Computed properties of CsRbZn2Bi2 (P4mm)

CsRbZn2Bi2 was built from CsMgBi (P4/nmm; itself a constructed crystal) by replacing 50% of the Cs by Rb in an ordered pattern, then replacing Mg by Zn.

Structure relaxed by r2SCAN in our DFT code. Relaxed separately: PBEsol (our DFT code) and the machine-learned potential MACE-MPA-0.

Computing times, on virtual CPUs of a shared AMD EPYC server
Method | k-points | One run
r2SCAN (our DFT code) | 8×8×5 | 85 s on 1 CPU
PBEsol (our DFT code) | 8×8×5 | 47 s on 1 CPU
r2SCAN+SOC (our DFT code) | 8×8×5 | 82 s on 2 CPUs
r2SCAN-L (VASP) | 8×8×5 | not given
HSE06 (our DFT code) | 8×8×5 | 76 s on 8 CPUs
HISS+SOC (our DFT code) | 8×8×5 | 3.8 min on 16 CPUs
MACE-MPA-0 | n/a | under 1 s on 1 CPU
One run is the wall time to compute the 6-atom cell from scratch, at fixed geometry with those k-points, plus any analysis of its bands, orbitals and charges, which differs between methods.

The density of states is a broadened average over interpolated bands, and can be 20% or more from the value at the Fermi level itself.

The crystal is tetragonal (P4mm). Its primitive cell in extended XYZ format, in Å:
6
Lattice="4.8828 0 0 0 4.8828 0 0 0 8.7878" pbc="T T T"
Zn 0 0 0.033
Zn 2.441 2.441 0.033
Rb 2.441 0 2.828
Cs 0 2.441 5.803
Bi 2.441 0 7.294
Bi 0 2.441 1.585

At 0 K, r2SCAN finds no imaginary vibration at the zone centre, though the hybrid HSE06 in our DFT code finds a vibration that is very soft or unstable.

Property | Method and value
Formation energy (eV/atom) | r2SCAN gives −0.335, PBEsol gives −0.250, MACE-MPA-0 gives −0.257
Volume per atom (Å³) | r2SCAN gives 34.92, PBEsol gives 33.53, MACE-MPA-0 gives 36.37
Bulk modulus (GPa) | PBEsol gives 17, MACE-MPA-0 gives 15
Density of states at E_F (states/eV per atom) | r2SCAN gives 0.14, PBEsol gives 0.14
Shear modulus (GPa) | PBEsol gives 10, MACE-MPA-0 gives 8
Debye temperature from elasticity (K) | PBEsol gives 128, MACE-MPA-0 gives 118
Highest phonon at Γ (cm⁻¹) | r2SCAN gives 150, PBEsol gives 150, MACE-MPA-0 gives 119

It has no band gap in r2SCAN, and the states at the Fermi level are mainly Bi p. It has none in HSE06 either.